Relaxed structures from a DFT study of Sn on Ga's site at the threading mixed (a+c) dislocation in GaN (P63mc)

They can include metastable forms and reference structures, such as a clean host or a free molecule. Learned potentials proposed many of the starting structures, and made any amorphous part.

The defect in the dipole's cell (Ga335N336Sn, charge +1), relaxed in r2SCAN:
672
Lattice="19.2073 -19.3712 2.4399 18.9034 19.3712 -3.2153 0 0 10.3674" pbc="T T T"
N 16.953 11.997 -1.866
N 21.709 9.213 -1.776
N 20.172 11.983 -1.756
N 23.338 11.993 -1.794
N 15.508 14.846 -1.792
N 18.748 14.766 -1.651
Ga 13.672 10.159 -1.56
N 21.932 14.76 -1.634
Ga 28.038 7.449 -1.509
Ga 26.449 10.162 -1.374
N 20.643 17.536 -1.425
N 17.471 17.578 -1.427
Ga 16.893 10.114 -1.277
Ga 15.341 12.94 -1.311
Ga 24.91 7.424 -1.201
Ga 23.3 10.157 -1.18
Ga 24.941 12.914 -1.187
Ga 26.615 4.718 -1.123
Ga 18.546 7.348 -1.142
Ga 21.756 7.387 -1.085
Ga 20.116 10.13 -1.148
Ga 18.582 12.895 -1.123
Ga 21.78 12.905 -1.088
Ga 17.205 15.707 -0.98
Ga 20.333 4.612 -0.911
Ga 23.508 4.647 -0.935
Ga 20.382 15.673 -0.931
Ga 28.591 2.093 -0.781
Ga 25.457 1.914 -0.686
Ga 19.109 18.459 -0.702
Ga 35.355 0.995 -0.615
Ga 32.208 1.27 -0.595
Ga 19.14 1.822 -0.621
Ga 22.299 1.866 -0.627
Ga 30.309 -0.501 -0.461
N 32.564 4.781 -0.378
Ga 21.053 -0.927 -0.292
Ga 24.21 -0.886 -0.316
Ga 27.35 -0.803 -0.325
N 7.081 4.64 -0.283
Ga 12.852 0.537 -0.128
Ga 34.171 3.793 -0.111
N 10.354 4.575 -0.117
N 8.859 7.393 -0.07
Ga 26.18 -3.628 0.027
Ga 9.886 0.84 0.029
Ga 6.739 0.911 0.038
N 31.193 -4.404 0.096
Ga 3.578 0.921 0.053
N 10.517 10.204 0.085
N 12.117 7.325 0.212
Ga 16.788 -3.801 0.314
Ga 29.412 -3.541 0.281
Ga 5.447 3.695 0.262
Ga 8.656 3.662 0.328
N 29.548 4.8 0.267
N 13.713 4.41 0.395
Ga 7.208 6.465 0.449
N 27.976 7.47 0.431
N 13.72 10.181 0.411
Ga 11.927 3.572 0.553
Ga 10.427 6.41 0.634
N 15.327 7.284 0.586
N 26.403 10.183 0.57
Ga 31.249 -6.303 0.71
N 12.2 -4.774 0.72
Ga 31.184 4.092 0.711
N 24.889 7.417 0.744
N 16.916 10.123 0.689
N 15.38 12.971 0.653
Ga 15.394 -6.589 0.829
N 26.591 4.689 0.819
N 18.564 7.33 0.821
N 20.114 10.134 0.808
N 23.277 10.166 0.77
N 18.575 12.917 0.836
N 24.894 12.946 0.762
N 10.64 -7.439 0.879
N 17.13 4.504 0.927
Ga 29.602 6.609 0.882
N 21.758 7.374 0.869
Ga 12.078 9.201 0.855
N 21.752 12.928 0.865
N 33.511 -1.621 1.035
N 20.363 4.58 1.049
N 23.522 4.62 1.016
Ga 13.672 6.285 1.011
N 17.15 15.73 0.975
N 20.335 15.706 1.024
Ga 28.015 9.275 1.058
Ga 13.699 12.05 1.056
N 7.549 -7.389 1.232
Ga 13.842 -4.066 1.181
N 28.651 2.01 1.169
Ga 15.277 9.17 1.184
Ga 12.273 -6.586 1.329
N 9.226 -4.668 1.263
N 35.373 1.045 1.343
N 32.247 1.339 1.342
N 19.17 1.778 1.338
N 22.334 1.832 1.33
N 25.498 1.873 1.272
Ga 26.498 6.534 1.314
Ga 24.877 9.249 1.34
N 19.056 18.496 1.251
Ga 33.277 -3.475 1.353
N 16.014 1.633 1.352
Ga 28.188 3.839 1.411
Ga 16.952 6.398 1.402
Ga 18.512 9.196 1.403
Ga 16.942 11.975 1.352
Ga 23.343 11.991 1.439
Ga 15.483 14.789 1.419
Ga 10.689 -9.241 1.496
N 6.164 -4.609 1.493
N 30.297 -0.526 1.458
Ga 20.189 6.449 1.549
Ga 23.369 6.479 1.52
Ga 21.717 9.223 1.454
Ga 20.164 11.973 1.47
N 11.204 -1.987 1.56
N 24.242 -0.925 1.638
N 27.374 -0.853 1.624
Ga 15.614 3.503 1.591
Ga 18.724 14.742 1.571
Ga 21.915 14.745 1.595
N 8.063 -1.851 1.681
N 14.765 -1.367 1.703
N 17.904 -1.061 1.723
N 21.081 -0.967 1.664
Ga 18.812 3.65 1.746
Ga 25.134 3.734 1.686
Ga 9.163 -6.505 1.775
Ga 10.831 -3.824 1.845
N 4.904 -1.833 1.759
Ga 35.182 -0.826 1.768
N 12.835 0.567 1.802
Ga 21.996 3.697 1.772
N 34.142 3.87 1.822
Ga 17.451 17.541 1.798
Ga 20.618 17.514 1.802
N 23.025 -3.712 1.944
Ga 32.111 -0.563 1.912
N 19.869 -3.752 2.019
N 26.227 -3.671 1.986
N 3.601 0.944 2.008
N 6.763 0.939 1.992
N 9.901 0.882 1.98
Ga 27.157 1.04 1.996
Ga 30.371 1.514 2.047
N 23.073 -14.724 2.123
Ga 7.771 -3.709 2.131
Ga 17.672 0.826 2.105
Ga 20.806 0.909 2.081
Ga 23.968 0.952 2.051
Ga 33.86 2.021 2.14
N 19.905 -14.718 2.194
N 24.827 -11.97 2.248
N 21.618 -6.488 2.186
N 24.81 -6.459 2.167
N 29.485 -3.551 2.212
Ga 14.656 0.574 2.249
N 5.471 3.719 2.22
N 21.63 -11.98 2.269
N 23.266 -9.226 2.257
N 26.482 -9.199 2.313
N 28.047 -6.398 2.313
N 16.767 -3.885 2.251
Ga 4.641 -3.692 2.254
N 8.688 3.698 2.291
N 16.784 -14.655 2.389
N 18.473 -11.968 2.432
N 20.09 -9.248 2.357
N 18.469 -6.54 2.369
Ga 19.552 -1.886 2.439
Ga 22.711 -1.84 2.386
Ga 25.873 -1.787 2.383
Ga 29.044 -1.649 2.374
Ga 12.882 -1.405 2.404
Ga 9.711 -1.004 2.382
Ga 6.53 -0.931 2.45
N 7.229 6.485 2.409
Ga 19.622 -18.445 2.533
Ga 16.391 -2.038 2.531
Ga 3.362 -0.921 2.492
N 11.963 3.596 2.513
N 31.059 3.747 2.524
N 16.933 -9.258 2.616
N 10.463 6.429 2.6
Ga 21.481 -15.681 2.726
N 31.335 -6.29 2.686
Ga 21.483 -4.624 2.688
Ga 24.653 -4.585 2.665
Ga 11.568 1.698 2.712
Ga 8.391 1.816 2.723
Ga 2.058 1.851 2.737
Ga 5.221 1.851 2.711
Ga 18.344 -15.667 2.844
N 15.331 -11.938 2.751
Ga 23.229 -7.373 2.84
N 15.336 -6.562 2.767
Ga 27.897 -4.501 2.795
N 29.542 6.537 2.82
N 12.114 9.197 2.829
Ga 20.063 -12.915 2.942
Ga 23.222 -12.908 2.851
Ga 21.693 -10.154 2.936
Ga 24.868 -10.129 2.907
Ga 20.083 -7.411 2.948
Ga 26.43 -7.332 2.893
Ga 18.383 -4.686 2.856
Ga 7.101 4.611 2.939
Ga 32.668 4.682 2.871
Ga 28.077 -10.12 3.027
N 13.782 -9.241 3.008
N 13.724 -3.78 2.998
N 13.733 6.298 2.989
N 27.967 9.241 2.998
N 13.72 12.067 3.029
Ga 18.549 -10.162 3.117
Ga 29.663 -7.281 3.118
Ga 10.361 4.528 3.096
Ga 8.845 7.371 3.146
Ga 16.938 -12.881 3.179
N 12.199 -11.896 3.198
Ga 16.963 -7.441 3.232
N 15.305 9.172 3.156
N 12.211 -6.529 3.269
Ga 15.314 -4.723 3.325
Ga 31.349 -4.429 3.348
N 33.133 -3.53 3.261
N 26.444 6.486 3.258
N 24.849 9.231 3.286
Ga 10.476 10.175 3.294
N 16.956 11.994 3.32
Ga 15.409 -10.143 3.445
N 10.633 -9.208 3.437
N 28.093 3.74 3.351
N 16.977 6.379 3.368
Ga 12.078 7.293 3.421
N 18.524 9.194 3.364
N 21.71 9.213 3.408
N 20.173 11.982 3.428
N 23.339 11.993 3.389
N 15.53 14.835 3.386
N 15.539 3.519 3.524
Ga 29.692 4.746 3.511
N 20.178 6.425 3.506
N 23.336 6.446 3.471
N 18.753 14.765 3.532
N 21.934 14.76 3.549
Ga 13.828 -12.799 3.594
N 25.068 3.678 3.633
Ga 13.753 4.414 3.633
Ga 13.675 10.157 3.62
Ga 13.836 -7.446 3.666
N 9.102 -6.464 3.719
N 35.127 -0.806 3.714
N 18.767 3.62 3.703
N 21.946 3.654 3.725
Ga 28.038 7.449 3.675
N 10.735 -3.74 3.78
N 32.086 -0.564 3.844
Ga 15.293 7.285 3.797
Ga 26.449 10.162 3.809
N 20.644 17.536 3.758
N 17.473 17.575 3.758
Ga 12.262 -10.106 3.866
Ga 16.894 10.112 3.906
Ga 15.343 12.936 3.869
Ga 12.348 -4.729 3.966
N 20.753 0.859 4.034
N 23.907 0.896 4.007
N 27.09 0.976 3.957
N 30.298 1.364 3.985
Ga 18.546 7.347 4.042
Ga 24.91 7.425 3.983
Ga 20.117 10.129 4.035
Ga 23.3 10.157 4.003
Ga 24.941 12.914 3.997
Ga 10.706 -7.417 4.123
N 7.702 -3.66 4.077
N 17.623 0.786 4.054
N 33.848 2.095 4.088
Ga 17.082 4.553 4.14
Ga 26.615 4.718 4.061
Ga 21.756 7.386 4.099
Ga 18.583 12.894 4.059
Ga 21.781 12.905 4.095
N 4.585 -3.652 4.205
Ga 33.483 -1.698 4.242
N 14.619 0.547 4.181
Ga 23.508 4.647 4.249
Ga 17.209 15.704 4.204
N 22.663 -1.891 4.34
N 25.829 -1.844 4.339
N 28.974 -1.747 4.33
N 12.827 -1.328 4.339
N 9.65 -0.952 4.342
Ga 20.334 4.612 4.273
Ga 20.384 15.673 4.252
N 19.503 -1.94 4.394
N 3.306 -0.881 4.445
N 6.469 -0.884 4.405
Ga 28.591 2.095 4.403
N 19.641 -18.416 4.488
Ga 7.576 -7.387 4.473
Ga 9.256 -4.692 4.507
N 16.389 -2.116 4.482
Ga 25.457 1.915 4.496
Ga 19.109 18.459 4.481
N 21.435 -4.665 4.64
N 24.628 -4.62 4.625
Ga 35.352 0.991 4.568
Ga 32.211 1.272 4.587
Ga 15.988 1.709 4.575
Ga 19.14 1.821 4.562
Ga 22.3 1.866 4.556
N 21.497 -15.658 4.679
Ga 6.158 -4.624 4.729
Ga 30.315 -0.497 4.719
N 11.504 1.783 4.67
N 2.006 1.89 4.69
N 5.174 1.891 4.666
N 8.35 1.865 4.679
N 18.346 -15.635 4.792
N 23.231 -12.891 4.805
N 23.212 -7.388 4.795
N 18.308 -4.743 4.8
N 27.887 -4.547 4.765
Ga 11.152 -2.074 4.794
N 32.567 4.783 4.806
N 20.054 -12.899 4.891
N 21.679 -10.151 4.886
N 24.875 -10.124 4.864
N 20.04 -7.431 4.895
N 26.437 -7.345 4.857
Ga 8.032 -1.884 4.908
Ga 14.735 -1.286 4.94
Ga 17.881 -0.999 4.945
Ga 21.053 -0.927 4.891
Ga 24.211 -0.886 4.866
Ga 27.348 -0.8 4.854
N 7.081 4.638 4.9
N 28.099 -10.121 4.992
Ga 4.877 -1.854 4.988
N 16.907 -12.86 5.12
N 18.514 -10.162 5.061
N 29.691 -7.309 5.088
Ga 12.852 0.536 5.056
Ga 34.172 3.793 5.073
N 10.354 4.573 5.067
N 8.857 7.388 5.113
N 16.896 -7.473 5.174
Ga 22.996 -3.677 5.171
Ga 26.186 -3.628 5.203
Ga 9.886 0.839 5.212
Ga 3.578 0.92 5.237
Ga 6.739 0.911 5.222
Ga 18.112 -17.493 5.253
N 15.198 -4.814 5.262
N 31.234 -4.417 5.288
Ga 19.854 -3.712 5.252
N 10.511 10.188 5.266
Ga 19.959 -14.75 5.429
Ga 23.11 -14.751 5.352
N 15.353 -10.163 5.386
Ga 21.615 -6.463 5.418
Ga 24.789 -6.434 5.393
Ga 29.449 -3.533 5.361
Ga 5.447 3.694 5.446
N 12.116 7.322 5.395
N 13.757 -12.849 5.534
Ga 21.66 -11.99 5.502
Ga 24.836 -11.98 5.474
Ga 23.27 -9.217 5.487
Ga 26.466 -9.198 5.534
Ga 28.006 -6.384 5.529
Ga 16.788 -3.801 5.498
Ga 8.656 3.661 5.512
N 29.547 4.801 5.45
Ga 16.86 -14.702 5.63
Ga 20.115 -9.239 5.594
N 13.762 -7.481 5.606
Ga 18.49 -6.512 5.61
N 13.713 4.409 5.579
Ga 7.206 6.463 5.633
N 27.976 7.471 5.615
N 13.719 10.176 5.595
Ga 18.525 -11.985 5.671
Ga 11.927 3.571 5.737
N 12.199 -10.139 5.806
Ga 31.252 -6.329 5.84
Ga 10.426 6.407 5.817
N 15.327 7.282 5.77
N 26.403 10.183 5.754
N 15.37 12.972 5.839
Ga 16.98 -9.268 5.858
N 12.2 -4.774 5.904
Ga 31.185 4.096 5.892
N 24.889 7.417 5.928
N 16.915 10.123 5.872
N 24.894 12.946 5.945
Ga 15.396 -11.973 5.992
Ga 15.394 -6.589 6.013
N 26.591 4.689 6.002
N 18.564 7.331 6.005
Ga 12.077 9.195 6.04
N 20.114 10.135 5.992
N 23.276 10.166 5.953
N 18.573 12.918 6.02
N 21.751 12.928 6.049
N 10.64 -7.439 6.063
N 17.13 4.504 6.111
Ga 29.602 6.61 6.065
N 21.758 7.374 6.053
N 33.514 -1.615 6.203
N 20.362 4.58 6.233
N 23.522 4.621 6.2
Ga 13.672 6.283 6.195
Ga 28.015 9.275 6.241
N 17.147 15.729 6.161
N 20.334 15.706 6.207
Ga 13.84 -9.27 6.252
Ga 13.703 12.033 6.254
Ga 12.268 -11.932 6.442
N 7.55 -7.389 6.416
N 9.226 -4.667 6.446
Ga 13.843 -4.065 6.364
N 28.653 2.009 6.353
Ga 15.278 9.166 6.368
N 19.057 18.497 6.434
Ga 12.273 -6.585 6.513
Ga 33.289 -3.477 6.463
N 35.374 1.043 6.526
N 32.25 1.338 6.526
N 16.014 1.633 6.536
N 19.17 1.778 6.521
N 22.334 1.832 6.513
N 25.497 1.874 6.455
Ga 26.498 6.535 6.498
Ga 24.877 9.25 6.523
Ga 16.941 11.975 6.535
N 30.304 -0.53 6.641
Ga 28.189 3.84 6.594
Ga 16.952 6.397 6.586
Ga 18.511 9.196 6.587
Ga 21.717 9.224 6.638
Ga 23.342 11.991 6.623
Ga 15.485 14.787 6.61
Ga 10.689 -9.24 6.679
N 6.165 -4.609 6.677
N 11.204 -1.987 6.744
Ga 20.189 6.449 6.733
Ga 23.369 6.479 6.704
Ga 20.163 11.973 6.654
N 21.08 -0.967 6.848
N 24.24 -0.925 6.821
N 27.364 -0.848 6.805
Ga 15.613 3.503 6.774
Ga 18.724 14.741 6.755
Ga 21.915 14.745 6.779
N 8.063 -1.851 6.864
N 4.904 -1.833 6.943
N 14.765 -1.367 6.886
N 17.903 -1.06 6.906
Ga 35.18 -0.829 6.947
Ga 18.812 3.65 6.929
Ga 25.133 3.735 6.87
Ga 9.163 -6.505 6.959
Ga 10.831 -3.824 7.029
N 12.835 0.567 6.985
Ga 21.996 3.697 6.955
N 34.143 3.869 7.006
Ga 17.454 17.542 6.982
Ga 20.619 17.514 6.986
N 23.024 -3.711 7.127
Ga 32.119 -0.562 7.093
N 18.058 -17.451 7.205
N 19.869 -3.752 7.202
N 26.224 -3.669 7.168
N 3.602 0.944 7.192
N 6.763 0.939 7.176
N 9.901 0.882 7.164
Ga 23.967 0.953 7.235
Ga 27.154 1.047 7.181
Ga 30.377 1.526 7.233
N 23.073 -14.725 7.307
Ga 7.771 -3.709 7.315
N 29.447 -3.542 7.341
Ga 17.671 0.826 7.288
Ga 20.805 0.909 7.264
Ga 33.862 2.02 7.324
N 19.905 -14.718 7.378
N 24.826 -11.971 7.432
N 23.266 -9.226 7.441
N 21.618 -6.488 7.37
N 24.809 -6.458 7.351
N 16.767 -3.885 7.435
Ga 4.642 -3.692 7.438
Ga 14.656 0.574 7.432
N 5.472 3.72 7.403
N 21.63 -11.98 7.452
N 20.09 -9.247 7.541
N 26.482 -9.201 7.496
N 28.045 -6.398 7.497
Ga 29.025 -1.614 7.547
N 8.688 3.699 7.474
N 16.785 -14.654 7.572
N 18.474 -11.968 7.615
N 18.469 -6.54 7.553
Ga 19.552 -1.886 7.623
Ga 22.709 -1.839 7.57
Ga 25.867 -1.783 7.57
Ga 12.882 -1.405 7.588
Ga 9.711 -1.004 7.566
Ga 6.53 -0.931 7.634
N 7.23 6.486 7.593
Ga 19.621 -18.445 7.716
Ga 16.391 -2.038 7.715
Ga 3.362 -0.921 7.675
N 11.963 3.597 7.697
N 31.058 3.742 7.705
N 16.933 -9.258 7.8
N 31.32 -6.361 7.827
Ga 24.646 -4.585 7.849
N 10.463 6.43 7.784
Ga 21.481 -15.681 7.91
N 15.332 -11.937 7.934
Ga 21.482 -4.624 7.872
Ga 11.568 1.698 7.896
Ga 8.391 1.816 7.907
Ga 2.058 1.851 7.921
Ga 5.221 1.851 7.895
Ga 18.343 -15.667 8.027
Ga 23.222 -12.908 8.035
Ga 23.228 -7.374 8.024
N 15.336 -6.561 7.951
Ga 18.383 -4.686 8.039
Ga 27.855 -4.507 7.978
N 29.542 6.535 8.004
N 12.113 9.198 8.012
Ga 20.063 -12.916 8.126
Ga 21.692 -10.154 8.119
Ga 24.867 -10.13 8.09
Ga 20.082 -7.411 8.132
Ga 26.424 -7.336 8.076
Ga 7.101 4.611 8.123
Ga 32.667 4.679 8.055
Ga 28.071 -10.129 8.212
N 13.783 -9.241 8.192
N 13.724 -3.78 8.182
N 13.733 6.298 8.173
N 27.967 9.241 8.182
N 13.708 12.076 8.222
Ga 18.549 -10.161 8.3
Ga 29.641 -7.316 8.308
Ga 10.361 4.529 8.28
Ga 8.846 7.372 8.332
N 15.304 9.175 8.34
Ga 16.938 -12.88 8.363
N 12.2 -11.896 8.382
Ga 16.963 -7.441 8.415
Sn 31.213 -4.344 8.401
N 33.165 -3.5 8.402
N 26.444 6.486 8.442
N 12.211 -6.529 8.453
Ga 15.314 -4.723 8.508
N 28.093 3.739 8.534
N 18.522 9.196 8.548
N 24.849 9.231 8.47
Ga 10.478 10.18 8.483
Ga 15.409 -10.142 8.629
N 10.633 -9.208 8.62
N 16.976 6.38 8.552
Ga 12.078 7.293 8.606
N 15.538 3.52 8.708
Ga 29.692 4.745 8.695
N 20.178 6.426 8.689
N 23.335 6.446 8.654
Ga 13.828 -12.798 8.778
Ga 13.836 -7.446 8.85
N 25.068 3.678 8.817
Ga 13.753 4.414 8.817
N 9.102 -6.464 8.902
N 35.132 -0.802 8.897
N 18.767 3.62 8.887
N 21.945 3.654 8.909
Ga 12.262 -10.106 9.05
N 10.734 -3.74 8.964
N 32.084 -0.574 9.029
Ga 15.293 7.287 8.981
N 27.09 0.975 9.141
Ga 12.348 -4.729 9.15
N 17.623 0.786 9.238
N 20.753 0.859 9.218
N 23.907 0.896 9.19
N 30.298 1.36 9.169
Ga 10.706 -7.417 9.307
N 7.702 -3.659 9.261
N 33.846 2.092 9.272
Ga 17.082 4.553 9.324
N 4.584 -3.652 9.389
Ga 33.497 -1.678 9.447
N 14.618 0.547 9.365
N 22.662 -1.891 9.524
N 25.828 -1.844 9.523
N 28.972 -1.753 9.5
N 12.827 -1.328 9.523
N 9.65 -0.952 9.526
N 19.503 -1.94 9.578
N 3.306 -0.881 9.629
N 6.469 -0.884 9.589
N 19.642 -18.417 9.672
Ga 7.576 -7.387 9.657
Ga 9.256 -4.692 9.69
N 16.389 -2.116 9.665
N 21.434 -4.665 9.823
N 24.625 -4.62 9.808
Ga 15.988 1.709 9.759
N 5.175 1.891 9.849
N 21.497 -15.658 9.863
Ga 6.158 -4.624 9.913
N 27.883 -4.546 9.943
N 11.504 1.783 9.854
N 2.006 1.89 9.874
N 8.35 1.866 9.863
N 18.346 -15.635 9.976
N 23.231 -12.891 9.989
N 24.875 -10.124 10.048
N 23.211 -7.389 9.978
N 26.435 -7.346 10.039
N 18.308 -4.743 9.984
Ga 11.152 -2.074 9.977
N 20.054 -12.899 10.075
N 21.679 -10.151 10.07
N 20.039 -7.431 10.079
Ga 8.032 -1.884 10.091
Ga 14.735 -1.286 10.124
Ga 17.881 -0.999 10.128
N 18.513 -10.162 10.245
N 28.1 -10.119 10.177
Ga 4.877 -1.854 10.172
N 16.907 -12.86 10.304
N 29.696 -7.3 10.278
Ga 18.113 -17.494 10.436
N 16.896 -7.473 10.358
N 15.198 -4.814 10.446
Ga 19.853 -3.712 10.436
Ga 22.994 -3.677 10.356
Ga 23.11 -14.751 10.536
Ga 19.959 -14.751 10.612
N 15.352 -10.164 10.57
Ga 21.615 -6.463 10.602
Ga 24.788 -6.434 10.578
N 13.757 -12.851 10.718
Ga 21.66 -11.99 10.686
Ga 24.836 -11.98 10.658
Ga 23.27 -9.217 10.671
Ga 26.465 -9.198 10.719
Ga 28.003 -6.386 10.717
Ga 16.86 -14.702 10.814
Ga 20.115 -9.239 10.778
N 13.762 -7.482 10.79
Ga 18.489 -6.512 10.794
Ga 18.525 -11.985 10.855
N 12.199 -10.139 10.989
Ga 16.979 -9.268 11.042
Ga 15.396 -11.974 11.176
Ga 13.84 -9.27 11.435
Ga 12.268 -11.933 11.625
N 18.059 -17.45 12.388
